Relaxed structures: Pd2Bi

Films of Pd2Bi with (10-10) faces were cut to different thicknesses. Each has the bulk's composition, and bare surfaces. The in-plane lattice was held at the bulk's, and all atoms relaxed.

The (10-10) surface of Pd2Bi (P-62m), 6.7 Å film, relaxed in r2SCAN:
9
Lattice="7.7411 0 0 0 3.2582 0 0 0 17.8708" pbc="T T F"
Bi 7.696 1.629 6.616
Pd 5.332 0 6.742
Pd 2.718 1.629 7.039
Pd 0.963 0 8.935
Bi 3.803 0 8.935
Pd 6.318 1.629 8.935
Pd 2.718 1.629 10.832
Pd 5.332 0 11.129
Bi 7.696 1.629 11.255

The (10-10) surface of Pd2Bi (P-62m), 6.7 Å film, relaxed in PBEsol:
9
Lattice="7.7069 0 0 0 3.1939 0 0 0 17.8708" pbc="T T F"
Bi 7.67 1.597 6.627
Pd 5.292 0 6.744
Pd 2.713 1.597 7.019
Pd 0.97 0 8.935
Bi 3.785 0 8.935
Pd 6.283 1.597 8.935
Pd 2.713 1.597 10.852
Pd 5.292 0 11.126
Bi 7.67 1.597 11.243

The (10-10) surface of Pd2Bi (P-62m), 13.3 Å film, relaxed in r2SCAN:
18
Lattice="7.7411 0 0 0 3.2582 0 0 0 24.5344" pbc="T T F"
Bi 7.687 1.629 6.542
Pd 5.344 0 6.735
Pd 2.725 1.629 7.08
Pd 0.952 0 8.794
Pd 6.253 1.629 8.915
Bi 3.843 0 8.967
Pd 2.707 1.629 10.954
Bi 0.012 1.629 11.129
Pd 5.312 0 11.375
Pd 1.441 0 13.16
Bi 3.882 1.629 13.405
Pd 6.577 1.629 13.58
Bi 7.714 0 15.567
Pd 2.382 1.629 15.62
Pd 4.823 0 15.741
Pd 6.596 1.629 17.455
Pd 1.473 0 17.799
Bi 3.817 1.629 17.992

The (10-10) surface of Pd2Bi (P-62m), 13.3 Å film, relaxed in PBEsol:
18
Lattice="7.7069 0 0 0 3.1939 0 0 0 24.5344" pbc="T T F"
Bi 7.663 1.597 6.573
Pd 5.303 0 6.753
Pd 2.711 1.597 7.073
Pd 0.97 0 8.835
Pd 6.232 1.597 8.928
Bi 3.827 0 8.98
Pd 2.688 1.597 10.967
Bi 0.009 1.597 11.136
Pd 5.277 0 11.369
Pd 1.424 0 13.166
Bi 3.863 1.597 13.398
Pd 6.542 1.597 13.567
Bi 7.68 0 15.554
Pd 2.379 1.597 15.607
Pd 4.823 0 15.699
Pd 6.565 1.597 17.461
Pd 1.449 0 17.782
Bi 3.81 1.597 17.961

The (10-10) surface of Pd2Bi (P-62m), 20.0 Å film, relaxed in r2SCAN:
27
Lattice="7.7411 0 0 0 3.2582 0 0 0 31.198" pbc="T T F"
Bi 7.708 1.629 6.548
Pd 5.36 0 6.72
Pd 2.748 1.629 7.059
Pd 0.97 0 8.8
Bi 3.856 0 8.948
Pd 6.257 1.629 8.91
Pd 2.691 1.629 10.925
Bi 7.74 1.629 11.128
Pd 5.303 0 11.38
Pd 1.407 0 13.152
Bi 3.86 1.629 13.369
Pd 6.572 1.629 13.597
Pd 4.893 0 15.599
Bi 7.723 0 15.599
Pd 2.296 1.629 15.599
Pd 6.572 1.629 17.601
Bi 3.86 1.629 17.829
Pd 1.407 0 18.045
Pd 5.303 0 19.818
Bi 7.74 1.629 20.07
Pd 2.691 1.629 20.273
Bi 3.856 0 22.25
Pd 6.257 1.629 22.288
Pd 0.97 0 22.398
Pd 2.748 1.629 24.139
Pd 5.36 0 24.478
Bi 7.708 1.629 24.65

The (10-10) surface of Pd2Bi (P-62m), 20.0 Å film, relaxed in PBEsol:
27
Lattice="7.7069 0 0 0 3.1939 0 0 0 31.198" pbc="T T F"
Bi 7.672 1.597 6.587
Pd 5.314 0 6.751
Pd 2.721 1.597 7.069
Pd 0.981 0 8.849
Pd 6.233 1.597 8.936
Bi 3.836 0 8.973
Pd 2.678 1.597 10.954
Bi 0.002 1.597 11.143
Pd 5.272 0 11.382
Pd 1.401 0 13.172
Bi 3.849 1.597 13.378
Pd 6.544 1.597 13.591
Pd 4.89 0 15.599
Bi 7.695 0 15.599
Pd 2.305 1.597 15.599
Pd 6.544 1.597 17.607
Bi 3.849 1.597 17.82
Pd 1.401 0 18.026
Pd 5.272 0 19.816
Bi 0.002 1.597 20.055
Pd 2.678 1.597 20.244
Bi 3.836 0 22.225
Pd 0.981 0 22.349
Pd 6.233 1.597 22.262
Pd 2.721 1.597 24.129
Pd 5.314 0 24.447
Bi 7.672 1.597 24.611
